Relaxed structures from a DFT study of an O vacancy in amorphous InGaZnO4

They can include metastable forms and reference structures, such as a clean host or a free molecule. Learned potentials proposed many of the starting structures, and made any amorphous part.

A periodic cell (Ga24In24O95Zn24, charge +2), relaxed in r2SCAN:
167
Lattice="12.747 0 0 0 12.747 0 0 0 12.747" pbc="T T T"
O 6.715 2.888 0.045
O 2.529 4.245 0.038
In 8.614 1.823 0.077
O 9.849 3.479 0.215
In 6.953 10.166 0.182
O 8.191 12.33 0.239
O 6.807 5.687 0.318
O 10.43 6.961 0.29
Zn 4.913 1.991 0.489
O 3.89 6.72 0.508
Ga 9.892 11.522 0.493
O 5.959 8.332 0.605
O 9.001 9.68 0.637
In 3.2 11.478 0.648
O 11.282 12.718 0.707
In 0.288 3.242 0.789
O 1.047 11.427 0.872
O 0.999 6.655 1.136
O 3.388 0.801 1.186
Zn 3.958 8.622 1.312
Zn 6.769 4.144 1.716
Zn 7.013 7.079 1.671
Zn 3.387 4.138 1.811
Zn 10.145 4.018 2
O 5.046 3.161 2.113
Ga 10.383 7.001 2.116
O 8.118 1.775 2.174
Zn 12.408 12.093 2.155
O 11.627 2.727 2.296
O 1.772 3.109 2.364
O 7.004 10.428 2.381
O 3.868 10.473 2.428
Ga 2.237 1.313 2.508
O 9.616 11.508 2.5
In 7.751 12.524 2.458
O 11.263 5.516 2.641
O 8.594 7.339 2.69
O 11.044 8.63 2.714
In 8.951 9.461 2.805
O 8.33 4.434 2.888
In 1.537 6.919 3.098
O 3.452 7.884 3.059
O 0.662 0.716 3.219
O 6.218 6.132 3.246
Ga 5.444 10.731 3.34
O 3.081 5.263 3.44
Zn 5.194 1.785 3.467
O 5.877 12.567 3.58
Ga 4.5 6.514 3.733
O 12.006 11.124 3.853
O 3.313 1.609 4.031
Ga 11.871 2.239 4.034
O 1.127 8.809 4.035
Ga 12.108 9.312 4.023
In 8.398 2.613 4.111
Zn 2.96 9.686 4.119
Ga 8.003 5.903 4.164
O 8.365 0.321 4.58
In 2.301 3.621 4.646
In 10.076 11.828 4.586
In 11.424 5.265 4.701
O 10.281 3.321 4.754
O 5.148 9.629 4.759
O 9.18 9.826 4.829
O 0.542 6.28 4.855
O 9.693 6.434 4.939
Zn 0.437 12.39 4.85
O 6.48 2.084 4.958
O 0.243 3.441 4.998
O 2.368 11.548 4.96
O 11.358 0.791 5.059
Ga 6.662 0.223 5.438
Ga 3.244 0.366 5.418
O 7.649 4.562 5.541
O 4.493 6.966 5.504
O 4.005 3.667 5.863
O 7.361 7.261 5.862
Ga 5.766 8.295 5.872
O 11.729 8.937 5.873
Zn 5.922 3.607 5.997
In 9.408 8.169 6.113
O 4.87 12.642 6.055
In 0.749 7.778 6.265
O 2.203 1.355 6.574
Zn 9.606 3.874 6.626
Zn 3.835 5.557 6.612
O 2.305 9.079 6.65
O 10.162 11.689 6.72
Zn 1.874 10.906 6.765
O 0.194 11.992 6.766
O 11.424 4.93 6.862
Ga 0.184 3.824 7.011
O 1.908 4.513 6.954
Ga 7.336 5.754 7.118
Zn 11.724 10.5 7.081
O 7.134 12.224 7.132
In 10.881 0.882 7.25
O 5.669 4.977 7.425
O 9.292 2.143 7.513
O 12.543 2.123 7.576
O 5.568 8.887 7.593
Ga 8.617 11.313 7.687
In 3.158 2.839 7.822
O 8.414 9.469 7.767
Ga 1.04 0.603 7.947
O 10.186 7.281 7.951
O 8.679 4.822 8.071
In 5.179 12.328 8.078
O 3.441 6.779 8.227
O 0.34 7.164 8.304
In 3.633 8.894 8.258
O 4.753 1.642 8.373
O 2.287 11.946 8.36
Ga 11.57 5.962 8.502
O 7.02 6.816 8.822
Zn 9.952 9.005 8.937
O 11.662 9.913 8.949
O 0.143 4.472 8.968
In 1.824 5.689 9.101
O 11.918 0.308 9.163
In 5.108 5.887 9.249
O 1.768 1.788 9.332
In 6.839 8.896 9.339
O 4.561 10.69 9.253
O 9.379 11.636 9.333
In 8.742 2.869 9.416
O 3.429 4.3 9.368
In 8.917 6.321 9.627
O 2.13 9.327 9.727
Zn 0.248 8.59 9.754
In 12.565 2.459 9.908
O 6.691 3.281 9.923
Ga 5.548 1.896 10.019
Ga 2.074 11.189 10.015
Ga 11.276 11.496 9.998
O 6.072 0.113 10.089
O 10.696 3.143 10.181
O 10.912 6.02 10.266
O 8.846 8.314 10.412
O 5.05 7.798 10.588
Zn 8.041 12.258 10.619
O 8.614 1.324 10.84
O 6.88 10.437 10.795
O 0.422 11.321 10.878
Ga 5.117 11.447 10.895
O 8.617 4.739 10.957
O 2.033 6.674 10.973
Zn 2.497 1.25 11.107
Zn 3.185 8.315 11.143
Zn 3.648 3.973 11.248
O 5.263 5.163 11.191
O 3.165 12.113 11.202
O 4.259 2.112 11.385
Ga 10.532 4.448 11.496
Ga 6.929 4.3 11.59
O 12.402 8.453 11.64
O 10.569 10.811 11.604
O 0.702 1.782 11.933
In 10.229 8.72 11.94
O 12.287 4.659 12.238
Ga 5.437 6.798 12.236
Zn 0.08 12.687 12.288
Zn 12.293 6.604 12.479
Zn 0.767 9.847 12.451
Ga 2.268 6.081 12.695
O 2.748 9.427 12.656
O 5.234 11.37 12.726

A periodic cell (Ga24In24O95Zn24, charge +2), relaxed in HSE06:
167
Lattice="12.747 0 0 0 12.747 0 0 0 12.747" pbc="T T T"
O 6.717 2.886 0.037
O 2.575 4.255 0.033
In 8.605 1.826 0.08
O 9.834 3.477 0.215
In 6.95 10.158 0.174
O 8.191 12.336 0.247
O 6.792 5.678 0.318
O 10.437 6.994 0.303
Zn 4.905 1.984 0.486
O 3.886 6.755 0.458
Ga 9.884 11.523 0.489
O 5.977 8.326 0.597
O 8.999 9.693 0.632
In 3.211 11.473 0.641
O 11.288 12.688 0.714
In 0.269 3.219 0.784
O 1.067 11.437 0.868
O 3.407 0.776 1.217
O 1.016 6.638 1.155
Zn 3.965 8.619 1.307
Zn 6.762 4.13 1.703
Zn 7.006 7.063 1.677
Zn 3.37 4.12 1.83
Zn 10.143 4.021 1.997
O 5.041 3.148 2.108
Ga 10.37 7.015 2.124
O 8.118 1.759 2.169
Zn 12.428 12.084 2.157
O 11.622 2.724 2.294
O 1.755 3.091 2.327
O 7.008 10.43 2.373
O 3.889 10.467 2.422
Ga 2.241 1.314 2.513
O 9.606 11.504 2.507
In 7.756 12.516 2.456
O 11.23 5.525 2.657
O 8.588 7.354 2.688
O 11.036 8.634 2.73
In 8.951 9.467 2.803
O 8.31 4.42 2.897
In 1.539 6.92 3.11
O 3.452 7.861 3.05
O 0.672 0.711 3.216
O 6.215 6.142 3.269
Ga 5.458 10.722 3.345
Zn 5.191 1.785 3.478
O 3.072 5.247 3.468
O 5.891 12.557 3.586
Ga 4.493 6.507 3.75
O 11.999 11.124 3.856
O 3.303 1.63 4.043
Ga 11.866 2.25 4.032
O 1.129 8.818 4.007
Ga 12.11 9.315 4.026
In 8.406 2.595 4.091
Zn 2.945 9.703 4.078
Ga 7.994 5.887 4.168
O 8.371 0.323 4.571
In 10.076 11.829 4.579
O 10.268 3.325 4.745
In 2.309 3.624 4.694
In 11.409 5.277 4.704
O 5.165 9.624 4.761
O 9.194 9.819 4.824
Zn 0.433 12.395 4.844
O 6.499 2.091 4.948
O 0.511 6.316 4.853
O 9.673 6.433 4.939
O 11.348 0.8 5.049
O 0.247 3.445 4.985
O 2.382 11.562 4.963
Ga 6.67 0.23 5.427
Ga 3.248 0.379 5.426
O 4.49 6.963 5.513
O 7.647 4.576 5.563
O 4.022 3.658 5.894
O 7.355 7.274 5.891
Ga 5.757 8.293 5.886
O 11.745 8.948 5.871
Zn 5.937 3.613 6.01
In 9.39 8.166 6.103
O 4.878 12.675 6.059
In 0.732 7.782 6.28
O 2.212 1.357 6.589
Zn 9.586 3.879 6.626
Zn 3.847 5.555 6.636
O 2.272 9.077 6.685
O 10.156 11.705 6.708
Zn 1.877 10.915 6.755
O 0.192 11.998 6.752
O 1.908 4.485 6.918
O 11.424 4.926 6.851
Ga 0.181 3.821 7.004
Ga 7.341 5.766 7.136
Zn 11.716 10.514 7.075
O 7.137 12.226 7.118
In 10.885 0.887 7.235
O 5.676 5.002 7.448
O 9.315 2.151 7.534
O 12.541 2.121 7.565
O 5.55 8.86 7.614
Ga 8.62 11.32 7.679
In 3.158 2.834 7.836
O 8.411 9.481 7.766
Ga 1.032 0.599 7.943
O 10.184 7.281 7.929
O 8.679 4.831 8.082
In 5.202 12.345 8.071
O 3.423 6.783 8.243
O 0.334 7.156 8.305
In 3.62 8.897 8.265
O 4.744 1.636 8.396
O 2.25 11.939 8.366
Ga 11.566 5.958 8.487
O 7.035 6.826 8.846
O 0.154 4.468 8.947
Zn 9.954 8.992 8.922
O 11.655 9.917 8.941
O 11.915 0.305 9.146
In 1.815 5.691 9.116
In 5.105 5.927 9.248
O 4.552 10.721 9.222
O 1.756 1.79 9.326
In 6.856 8.892 9.327
O 9.376 11.649 9.319
In 8.763 2.858 9.431
O 3.414 4.31 9.356
In 8.926 6.316 9.634
O 2.139 9.328 9.74
Zn 0.247 8.598 9.758
In 12.565 2.449 9.887
O 6.72 3.248 9.931
Ga 5.558 1.885 10.027
Ga 2.069 11.189 10.018
Ga 11.269 11.496 9.986
O 6.083 0.105 10.089
O 10.712 3.128 10.196
O 10.911 5.993 10.243
O 8.877 8.304 10.411
O 5.044 7.795 10.585
Zn 8.05 12.264 10.615
O 6.873 10.412 10.784
O 8.633 1.326 10.855
O 0.415 11.322 10.874
Ga 5.121 11.433 10.874
O 8.625 4.739 10.959
O 2.007 6.662 10.982
Zn 2.497 1.249 11.094
Zn 3.679 3.983 11.234
O 5.293 5.169 11.161
Zn 3.175 8.297 11.16
O 3.163 12.111 11.199
O 4.263 2.113 11.38
Ga 10.539 4.436 11.498
Ga 6.939 4.293 11.58
O 12.394 8.464 11.644
O 10.553 10.82 11.591
O 0.693 1.783 11.926
In 10.231 8.736 11.943
Ga 5.448 6.8 12.224
O 12.274 4.661 12.271
Zn 0.079 12.682 12.289
Zn 0.776 9.855 12.448
Zn 12.293 6.613 12.512
Ga 2.27 6.07 12.699
O 2.749 9.436 12.66
O 5.231 11.342 12.7

A periodic cell (Ga24In24O95Zn24, charge +2), relaxed in r2SCAN:
167
Lattice="12.747 0 0 0 12.747 0 0 0 12.747" pbc="T T T"
O 2.861 4.471 0.002
O 8.103 11.888 0.057
In 9.453 1.718 0.234
O 3.937 7.287 0.193
O 6.932 3.354 0.265
O 10.373 3.563 0.267
O 10.534 6.786 0.254
Zn 5.49 2.047 0.436
Ga 9.903 11.299 0.506
O 11.045 0.164 0.561
In 3.67 11.628 0.642
O 9.171 9.461 0.66
In 12.716 3.264 0.785
O 2.014 0.132 0.917
O 1.151 6.831 1.096
O 5.357 0.386 1.428
Zn 3.353 8.795 1.412
O 12.424 10.536 1.422
Zn 3.281 3.931 1.758
Zn 6.853 7.395 1.794
Zn 6.599 4.248 1.972
In 7.44 12.533 2.004
O 8.414 1.604 2.054
O 4.964 3.142 2.09
Zn 10.114 4.026 2.139
Ga 10.382 6.896 2.072
O 1.618 2.953 2.168
O 6.805 9.427 2.167
Zn 11.913 12.297 2.251
Ga 1.867 1.131 2.416
O 11.466 2.602 2.403
O 3.901 10.46 2.443
O 9.365 11.473 2.434
O 11.378 5.475 2.668
O 5.941 5.983 2.708
O 8.574 7.107 2.72
O 10.92 8.468 2.842
In 8.918 9.347 2.825
O 8.339 4.352 2.92
O 3.303 7.777 3.032
Ga 12.325 9.614 3.046
Zn 5.07 1.49 3.127
In 1.387 6.836 3.135
O 0.364 0.69 3.342
O 2.897 5.123 3.345
Ga 5.559 10.269 3.277
Ga 4.347 6.341 3.523
O 6.41 11.844 3.697
O 3.168 1.366 3.776
O 1.024 8.854 3.897
O 11.759 11.122 3.947
In 8.412 2.466 4.065
Ga 11.805 2.156 4.159
Ga 8.208 5.827 4.214
Zn 2.931 9.621 4.297
In 2.295 3.415 4.532
O 6.331 1.903 4.582
In 9.862 11.751 4.641
O 4.995 9.344 4.728
O 8.464 0.504 4.832
O 10.268 3.318 4.806
In 11.508 5.207 4.754
O 8.918 9.79 4.829
Zn 0.279 12.255 4.929
O 0.272 3.384 5.014
O 0.58 6.27 4.954
O 9.8 6.349 5.029
O 2.253 11.482 5.008
O 11.281 0.742 5.198
Ga 6.698 0.077 5.314
Ga 3.196 0.287 5.327
O 4.596 6.628 5.297
O 7.582 4.417 5.435
O 3.969 3.497 5.735
Zn 5.855 3.498 5.664
O 7.393 7.074 5.729
Ga 5.741 8.025 5.769
O 4.859 12.626 5.918
In 9.518 8.178 6.065
O 11.558 8.93 6.108
In 0.592 7.94 6.178
Zn 3.761 5.434 6.512
O 2.273 1.324 6.551
O 2.315 9.073 6.576
Zn 9.709 3.728 6.693
O 10.122 11.631 6.772
O 11.491 4.847 6.899
Zn 1.861 10.889 6.882
O 0.186 12.004 6.877
O 2.008 4.427 7.044
Ga 7.317 5.551 7.035
Ga 0.272 3.782 7.06
Zn 11.703 10.504 7.131
O 7.102 12.126 7.084
In 10.941 0.773 7.333
O 5.626 4.821 7.336
O 5.55 8.666 7.456
O 12.611 2.086 7.634
O 9.388 2.057 7.659
In 3.256 2.812 7.83
O 8.496 9.45 7.76
Ga 8.598 11.317 7.767
O 10.188 7.189 7.931
Ga 1.13 0.625 7.965
O 8.669 4.695 8.032
In 5.184 12.309 7.958
O 3.433 6.713 8.091
O 0.386 7.177 8.277
In 3.649 8.819 8.261
O 4.8 1.576 8.407
Ga 11.646 5.976 8.463
O 2.282 11.952 8.455
O 7.038 6.705 8.725
Zn 10.057 8.923 8.893
O 0.211 4.47 8.99
O 11.675 9.97 9.046
In 1.879 5.695 9.113
In 5.118 5.859 9.114
In 6.895 8.814 9.1
O 4.633 10.642 9.052
O 11.939 0.321 9.292
O 1.884 1.809 9.364
O 3.569 4.323 9.431
O 9.363 11.803 9.375
In 8.879 2.753 9.531
In 8.948 6.255 9.525
Zn 0.285 8.592 9.712
O 2.135 9.418 9.711
In 12.649 2.472 9.93
O 6.779 3.138 9.956
O 6.165 0.022 10.133
Ga 5.587 1.765 10.053
Ga 11.221 11.533 10.063
O 10.966 6.058 10.216
Ga 2.095 11.255 10.157
O 10.781 3.162 10.279
O 4.888 7.93 10.253
O 8.913 8.236 10.334
O 6.982 10.294 10.555
Ga 5.249 11.217 10.723
Zn 8.081 12.304 10.753
O 2.049 6.764 10.938
O 8.737 4.789 11.02
O 8.666 1.387 11.143
O 0.51 11.434 11.138
Zn 2.585 1.293 11.169
O 5.579 5.351 11.223
O 3.385 12.163 11.174
Zn 3.927 4.021 11.28
Zn 3.02 8.516 11.252
O 4.414 2.134 11.489
Ga 7.078 4.211 11.455
Ga 10.725 4.613 11.46
O 12.404 8.416 11.561
O 10.601 10.721 11.614
Ga 5.409 7.12 11.849
O 0.68 1.91 11.915
In 10.284 8.548 11.864
O 12.547 4.759 12.126
Zn 0.204 0.091 12.448
Zn 12.465 6.659 12.46
Zn 0.51 9.921 12.549
O 5.209 10.578 12.454
In 7.177 9.819 12.644
Ga 2.407 6.207 12.655
O 6.893 7.705 12.654
O 2.471 9.739 12.715

A periodic cell (Ga24In24O95Zn24, charge +2), relaxed in HSE06:
167
Lattice="12.747 0 0 0 12.747 0 0 0 12.747" pbc="T T T"
O 2.938 4.498 0.018
O 8.081 11.874 0.054
In 9.492 1.705 0.245
O 10.376 3.557 0.248
O 3.93 7.303 0.172
O 6.901 3.378 0.259
O 10.54 6.82 0.276
Zn 5.465 2.065 0.445
Ga 9.88 11.303 0.503
O 11.044 0.152 0.561
In 3.655 11.614 0.641
O 9.153 9.468 0.655
In 12.689 3.242 0.751
O 2.026 0.123 0.943
O 1.153 6.789 1.126
O 5.362 0.401 1.448
Zn 3.365 8.783 1.418
O 12.443 10.531 1.433
Zn 3.23 3.919 1.802
Zn 6.853 7.399 1.808
O 8.419 1.586 2.03
Zn 6.579 4.257 1.971
In 7.422 12.535 1.987
O 1.571 2.94 2.057
O 4.94 3.155 2.087
Zn 10.104 4.037 2.122
Ga 10.371 6.912 2.089
O 6.81 9.425 2.172
Zn 11.917 12.284 2.249
Ga 1.858 1.166 2.417
O 11.436 2.591 2.381
O 3.914 10.444 2.443
O 9.352 11.472 2.425
O 11.339 5.48 2.683
O 5.904 5.986 2.68
O 8.568 7.106 2.74
O 10.907 8.488 2.838
In 8.912 9.359 2.818
O 8.324 4.339 2.935
O 3.297 7.738 3.026
Ga 12.324 9.614 3.049
Zn 5.054 1.526 3.134
In 1.391 6.831 3.157
O 0.356 0.697 3.329
Ga 5.57 10.263 3.283
O 2.88 5.083 3.425
Ga 4.335 6.311 3.537
O 6.431 11.83 3.691
O 3.142 1.426 3.793
O 1.031 8.856 3.881
O 11.754 11.121 3.948
In 8.442 2.431 4.022
Ga 11.805 2.156 4.131
Ga 8.233 5.814 4.23
Zn 2.928 9.643 4.262
O 6.369 1.904 4.559
In 9.864 11.742 4.639
In 2.311 3.457 4.729
O 4.998 9.336 4.727
O 8.476 0.491 4.82
O 10.253 3.311 4.796
In 11.503 5.19 4.753
O 8.945 9.784 4.819
Zn 0.275 12.268 4.914
O 0.25 3.382 4.987
O 0.543 6.297 4.953
O 9.813 6.353 5.036
O 2.271 11.502 4.996
O 11.276 0.749 5.183
Ga 6.708 0.078 5.294
Ga 3.206 0.308 5.313
O 4.614 6.616 5.298
O 7.607 4.446 5.475
Zn 5.928 3.483 5.686
O 7.403 7.093 5.747
O 4.061 3.465 5.819
Ga 5.741 8.021 5.771
O 4.868 12.651 5.908
In 9.539 8.181 6.055
O 11.569 8.936 6.128
In 0.587 7.94 6.193
O 2.288 1.334 6.547
Zn 3.829 5.426 6.553
O 2.291 9.072 6.603
Zn 9.666 3.739 6.681
O 10.116 11.652 6.772
O 2.006 4.34 6.899
O 11.485 4.841 6.898
Zn 1.868 10.901 6.858
O 0.192 12.009 6.856
Ga 0.255 3.776 7.068
Ga 7.335 5.593 7.061
Zn 11.694 10.525 7.138
O 7.102 12.131 7.07
In 10.936 0.791 7.307
O 5.655 4.875 7.385
O 5.528 8.633 7.469
O 12.611 2.074 7.623
O 9.394 2.067 7.669
O 8.491 9.465 7.755
Ga 8.595 11.327 7.761
Ga 1.135 0.621 7.938
In 3.265 2.804 7.855
O 10.183 7.196 7.921
In 5.198 12.314 7.94
O 8.674 4.722 8.049
O 3.399 6.704 8.099
O 0.379 7.173 8.284
In 3.635 8.817 8.262
O 4.798 1.557 8.428
Ga 11.637 5.983 8.437
O 2.258 11.945 8.45
O 7.056 6.733 8.764
Zn 10.047 8.923 8.887
O 0.262 4.457 8.953
O 11.661 9.978 9.046
O 4.625 10.661 9.027
In 5.114 5.904 9.125
In 6.904 8.819 9.073
In 1.868 5.72 9.159
O 11.911 0.314 9.273
O 1.883 1.8 9.344
O 3.548 4.34 9.414
O 9.336 11.789 9.381
In 8.901 2.745 9.541
In 8.961 6.262 9.541
Zn 0.271 8.608 9.717
O 2.139 9.412 9.716
In 12.652 2.436 9.905
O 6.81 3.098 9.97
O 6.176 0.007 10.143
Ga 5.601 1.746 10.06
Ga 2.091 11.252 10.148
Ga 11.187 11.537 10.053
O 10.808 3.156 10.25
O 10.976 6.028 10.185
O 4.852 7.905 10.253
O 8.954 8.23 10.349
O 6.946 10.245 10.552
Ga 5.242 11.21 10.71
Zn 8.08 12.326 10.767
O 8.751 4.777 11.011
O 2.018 6.758 10.971
O 0.518 11.429 11.135
Zn 2.592 1.284 11.15
O 8.716 1.39 11.157
O 5.599 5.355 11.195
O 3.378 12.153 11.166
Zn 3.948 4.028 11.267
Zn 3.008 8.507 11.264
Ga 7.091 4.203 11.445
Ga 10.744 4.593 11.432
O 4.416 2.135 11.472
O 12.398 8.418 11.569
O 10.597 10.733 11.619
Ga 5.405 7.112 11.845
O 0.666 1.893 11.882
In 10.291 8.566 11.882
O 12.539 4.758 12.127
Zn 0.215 0.081 12.443
Zn 12.459 6.658 12.487
Zn 0.514 9.924 12.549
O 5.213 10.612 12.455
In 7.161 9.813 12.638
Ga 2.413 6.201 12.678
O 6.868 7.713 12.663
O 2.476 9.739 12.728

A periodic cell (Ga24In24O95Zn24), relaxed in r2SCAN:
167
Lattice="12.747 0 0 0 12.747 0 0 0 12.747" pbc="T T T"
O 2.629 4.354 0.03
In 8.748 1.788 0.131
O 6.831 2.921 0.083
O 9.934 3.491 0.228
In 7.072 10.169 0.171
O 6.789 5.722 0.322
O 10.435 6.92 0.292
O 3.83 7.016 0.272
O 8.267 12.238 0.285
Zn 5.107 2.039 0.48
O 6.027 8.364 0.57
Ga 10.044 11.463 0.562
O 11.239 0.154 0.652
O 9.082 9.608 0.688
In 3.351 11.618 0.653
In 0.185 3.217 0.79
O 1.501 12.593 1.133
O 0.999 6.702 1.153
Zn 3.857 8.713 1.328
O 12.376 10.369 1.292
O 3.962 0.816 1.479
Zn 6.991 7.124 1.681
Zn 3.386 4.037 1.777
Zn 6.743 4.237 1.76
Zn 10.134 3.991 2.052
Ga 10.366 6.946 2.11
O 8.238 1.697 2.187
O 1.788 2.954 2.204
O 5.092 3.256 2.16
Zn 12.392 12.296 2.155
O 11.603 2.716 2.35
Ga 2.187 1.124 2.35
O 7.056 10.348 2.397
O 3.882 10.445 2.41
O 9.685 11.443 2.537
In 7.818 12.455 2.478
O 11.263 5.485 2.677
O 8.572 7.268 2.717
O 8.339 4.398 2.894
In 8.993 9.397 2.867
Ga 12.391 9.605 2.948
O 3.435 7.805 3.026
O 10.964 8.465 2.957
Zn 5.096 1.569 3.22
O 6.183 6.083 3.201
In 1.488 6.894 3.162
Ga 5.471 10.642 3.313
O 0.58 0.866 3.441
O 2.99 5.191 3.401
O 5.924 12.451 3.587
Ga 4.45 6.416 3.688
O 1.104 8.909 3.819
O 12.018 11.135 3.918
O 3.241 1.511 3.962
Ga 11.921 2.186 4.086
In 8.401 2.568 4.125
Ga 7.981 5.856 4.153
Zn 2.983 9.617 4.255
In 2.298 3.428 4.508
O 8.387 0.263 4.595
In 10.115 11.758 4.642
In 11.413 5.318 4.748
O 5.105 9.556 4.731
O 6.43 2.024 4.819
O 10.267 3.337 4.792
O 0.431 6.487 4.934
O 9.094 9.789 4.906
Zn 0.431 12.352 4.907
O 0.268 3.488 5.007
O 9.615 6.38 5.024
O 2.355 11.539 4.993
O 11.262 0.8 5.141
Ga 6.651 0.202 5.391
Ga 3.237 0.351 5.41
O 7.535 4.513 5.487
O 4.448 6.87 5.455
O 3.924 3.622 5.798
Zn 5.817 3.581 5.807
O 7.269 7.195 5.849
Ga 5.675 8.213 5.86
In 0.36 8.264 6.087
O 4.868 12.638 6.053
In 9.212 8.125 6.156
O 2.377 9.099 6.465
O 2.243 1.357 6.593
Zn 3.694 5.538 6.581
Zn 9.681 3.791 6.673
Zn 1.849 10.899 6.811
O 10.231 11.564 6.762
O 0.179 12.047 6.836
O 11.431 4.913 6.888
Ga 0.22 3.839 7.021
O 1.935 4.542 7.049
Ga 7.264 5.633 7.084
Zn 11.83 10.364 7.065
O 7.152 12.216 7.101
In 10.936 0.795 7.302
O 5.579 4.912 7.391
O 9.347 2.076 7.578
O 12.563 2.131 7.593
O 5.519 8.843 7.561
Ga 8.629 11.306 7.68
In 3.189 2.87 7.824
O 8.365 9.469 7.818
O 10.172 7.309 7.918
Ga 1.089 0.623 7.966
O 8.651 4.767 8.027
In 5.221 12.344 8.07
O 3.441 6.811 8.219
In 3.568 8.915 8.201
O 0.328 7.186 8.315
O 4.765 1.649 8.388
O 2.256 11.917 8.433
Ga 11.607 5.995 8.489
O 7.009 6.784 8.765
Zn 9.96 9.017 8.944
O 0.146 4.479 8.985
O 11.654 9.956 9.022
In 1.809 5.743 9.076
In 5.087 5.905 9.201
O 4.64 10.682 9.223
O 11.957 0.327 9.255
O 1.812 1.823 9.312
In 6.784 8.883 9.325
O 9.391 11.714 9.302
O 3.433 4.338 9.385
In 8.762 2.822 9.455
In 8.905 6.303 9.565
Zn 0.253 8.562 9.728
O 2.145 9.359 9.739
In 12.583 2.505 9.897
Ga 5.563 1.899 10.03
O 6.727 3.268 9.959
Ga 11.248 11.529 10.034
O 6.115 0.127 10.086
Ga 2.067 11.203 10.122
O 10.696 3.149 10.204
O 10.888 6.017 10.227
O 8.844 8.283 10.401
O 5.078 7.879 10.541
Zn 8.096 12.231 10.668
O 6.957 10.445 10.774
O 8.649 1.3 10.904
Ga 5.19 11.428 10.864
O 8.632 4.769 10.966
O 1.987 6.729 10.958
Zn 2.535 1.31 11.066
O 0.472 11.352 11.085
Zn 3.706 4.031 11.247
O 5.319 5.23 11.159
Zn 3.167 8.371 11.217
O 3.241 12.183 11.196
O 4.298 2.162 11.408
Ga 10.542 4.486 11.488
Ga 6.959 4.33 11.613
O 12.351 8.39 11.563
O 10.514 10.818 11.591
O 0.723 1.908 11.858
In 10.24 8.695 11.926
O 12.313 4.681 12.223
Ga 5.485 6.888 12.18
Zn 0.119 0.083 12.332
Zn 12.31 6.612 12.464
Zn 0.638 9.807 12.52
Ga 2.249 6.141 12.682
O 2.628 9.634 12.675
O 5.303 11.293 12.683
